Relaxed structures: P63/mmc Na3P(0001) on F-43m InP(111)B

3 cells of Na3P(0001) on 4 of InP(111)B, with [01-10] along [10-1]; the film is strained by −1.9% and −1.9% in the plane and +0.4% along its normal. The learned potential PET-MAD placed the film on the substrate, for up to three pairs of terminations. DFT then relaxed up to 6 Å on each side of the interface, with the rest of the substrate held and the rest of the film rigid, and the same atoms of each slab alone.

The strained slab of P63/mmc Na3P(0001) alone (54 Na and 18 P atoms), relaxed in r2SCAN+rVV10:
72
Lattice="8.3241 0 0 -4.162 7.2089 0 0 0 38.4" pbc="T T F"
Na 7.224 1.197 6.819
Na 3.646 3.273 6.82
Na -0.525 6.346 6.819
Na 0.673 3.607 7.969
Na 4.836 6.009 7.993
P 2.094 1.205 8.237
P 6.208 3.577 8.236
P 2.044 6.037 8.236
Na 4.837 1.204 8.826
Na -0.528 1.211 9.701
Na 3.342 3.761 9.702
Na -0.802 5.841 9.701
Na 6.189 3.561 11.149
Na 2.035 6.057 11.149
Na 2.113 1.197 11.15
Na 4.831 1.201 12.627
P 7.605 1.201 12.627
Na 0.668 3.604 12.627
P 3.443 3.604 12.627
P -0.719 6.007 12.627
Na 4.831 6.007 12.627
Na 2.055 1.201 14.095
Na 6.217 3.604 14.095
Na 2.055 6.007 14.095
Na 7.602 1.201 15.542
Na 3.44 3.604 15.542
Na -0.722 6.007 15.542
P 2.058 1.202 17.013
Na 4.829 1.201 17.011
Na 0.667 3.604 17.011
P 6.22 3.605 17.013
P 2.058 6.008 17.013
Na 4.829 6.007 17.011
Na 7.604 1.201 18.482
Na 3.442 3.604 18.482
Na -0.72 6.007 18.482
Na 2.057 1.2 19.93
Na 6.218 3.603 19.93
Na 2.056 6.006 19.93
Na 4.831 1.201 21.399
P 7.605 1.201 21.399
Na 0.668 3.604 21.399
P 3.443 3.604 21.399
P -0.719 6.007 21.399
Na 4.831 6.007 21.399
Na 2.055 1.201 22.868
Na 6.217 3.604 22.868
Na 2.055 6.007 22.868
Na 7.602 1.201 24.315
Na 3.44 3.604 24.315
Na -0.722 6.007 24.315
P 2.058 1.202 25.785
Na 4.829 1.201 25.783
Na 0.667 3.604 25.783
P 6.22 3.605 25.785
P 2.058 6.008 25.785
Na 4.829 6.007 25.783
Na 7.6 1.202 27.248
Na 3.438 3.605 27.248
Na -0.724 6.008 27.248
Na 2.054 1.2 28.657
Na 6.216 3.603 28.657
Na 2.054 6.006 28.657
Na 4.829 1.204 30.084
Na 0.667 3.607 30.084
Na 4.829 6.01 30.084
P 7.599 1.2 30.151
P 3.437 3.603 30.151
P -0.725 6.006 30.151
Na 2.054 1.207 31.588
Na 6.216 3.61 31.588
Na 2.054 6.013 31.588

The interface (28 In, 54 Na and 46 P atoms), relaxed in r2SCAN+rVV10:
128
Lattice="8.3241 0 0 -4.162 7.2089 0 0 0 64" pbc="T T F"
P -2.079 6.01 6.829
In -2.077 3.839 8.398
In -3.952 7.098 8.404
In -0.203 7.091 8.405
P 6.247 1.202 8.987
In 2.088 3.614 9.289
P 2.087 1.191 9.578
P -0.014 4.817 9.578
P 4.189 4.822 9.579
In 6.242 1.203 11.767
In 2.081 1.203 12.104
In 0.002 4.806 12.103
In 4.161 4.806 12.105
P 0 2.403 12.864
P 4.162 2.403 12.864
P -2.081 6.007 12.864
P 2.081 6.007 12.864
In 0 2.403 15.412
In 4.162 2.403 15.412
In -2.081 6.007 15.412
In 2.081 6.007 15.412
P 0 0 16.262
P 4.162 0 16.262
P -2.081 3.604 16.262
P 2.081 3.604 16.262
In 0 0 18.811
In 4.162 0 18.811
In -2.081 3.604 18.811
In 2.081 3.604 18.811
P 2.081 1.202 19.66
P 6.243 1.202 19.66
P 0 4.806 19.66
P 4.162 4.806 19.66
In 2.081 1.202 22.209
In 6.243 1.202 22.209
In 0 4.806 22.209
In 4.162 4.806 22.209
P 0 2.403 23.059
P 4.162 2.403 23.059
P -2.081 6.007 23.059
P 2.081 6.007 23.059
In 0.016 2.381 25.609
In 4.158 2.399 25.613
In -2.078 6.044 25.611
In 2.069 6.004 25.6
P -2.062 3.621 26.426
P 2.079 3.604 26.451
P 0.013 7.208 26.484
P 4.147 7.197 26.451
In 5.952 3.479 28.92
In 2.074 3.615 29.008
In -4.141 7.204 29
In 0.047 7.144 29.055
P 2.095 1.167 29.949
P 6.294 1.227 30.032
P 4.141 4.834 30.041
Na 4.101 2.408 31.582
Na 2.007 6.14 31.781
Na 0.3 2.155 31.913
Na -1.957 6.447 32.684
Na 6.361 1.765 33.785
P -0.359 4.119 33.966
Na 2.427 4.087 34.041
P 3.677 6.619 34.078
P 3.635 1.63 34.174
Na 5.293 4.411 35.171
Na 0.741 6.527 35.228
Na 1.013 1.536 35.302
Na 3.782 1.803 36.923
Na -0.382 4.054 36.851
Na 3.622 6.531 36.893
P 0.954 1.735 38.386
Na 6.503 1.735 38.385
Na 2.342 4.138 38.385
P 5.116 4.138 38.386
Na -1.821 6.541 38.385
P 0.954 6.541 38.386
Na 3.728 1.735 39.854
Na -0.434 4.138 39.854
Na 3.728 6.541 39.854
Na 0.951 1.735 41.301
Na 5.113 4.138 41.301
Na 0.951 6.541 41.301
P 3.731 1.736 42.771
Na 6.502 1.735 42.769
P -0.431 4.139 42.771
Na 2.34 4.138 42.769
Na -1.822 6.541 42.769
P 3.731 6.542 42.771
Na 0.953 1.735 44.241
Na 5.115 4.138 44.241
Na 0.953 6.541 44.241
Na 3.729 1.734 45.688
Na -0.433 4.137 45.688
Na 3.729 6.54 45.688
P 0.954 1.735 47.158
Na 6.503 1.735 47.158
Na 2.342 4.138 47.158
P 5.116 4.138 47.158
Na -1.821 6.541 47.158
P 0.954 6.541 47.158
Na 3.728 1.735 48.627
Na -0.434 4.138 48.627
Na 3.728 6.541 48.627
Na 0.951 1.735 50.073
Na 5.113 4.138 50.073
Na 0.951 6.541 50.073
P 3.731 1.736 51.544
Na 6.502 1.735 51.542
P -0.431 4.139 51.544
Na 2.34 4.138 51.542
Na -1.822 6.541 51.542
P 3.731 6.542 51.544
Na 0.949 1.736 53.007
Na 5.111 4.139 53.007
Na 0.949 6.542 53.007
Na 3.727 1.734 54.416
Na -0.435 4.136 54.416
Na 3.727 6.54 54.416
Na 6.502 1.738 55.843
Na 2.34 4.141 55.843
Na -1.822 6.543 55.843
P 0.948 1.734 55.91
P 5.11 4.137 55.91
P 0.948 6.54 55.91
Na 3.727 1.741 57.347
Na -0.435 4.144 57.347
Na 3.727 6.547 57.347
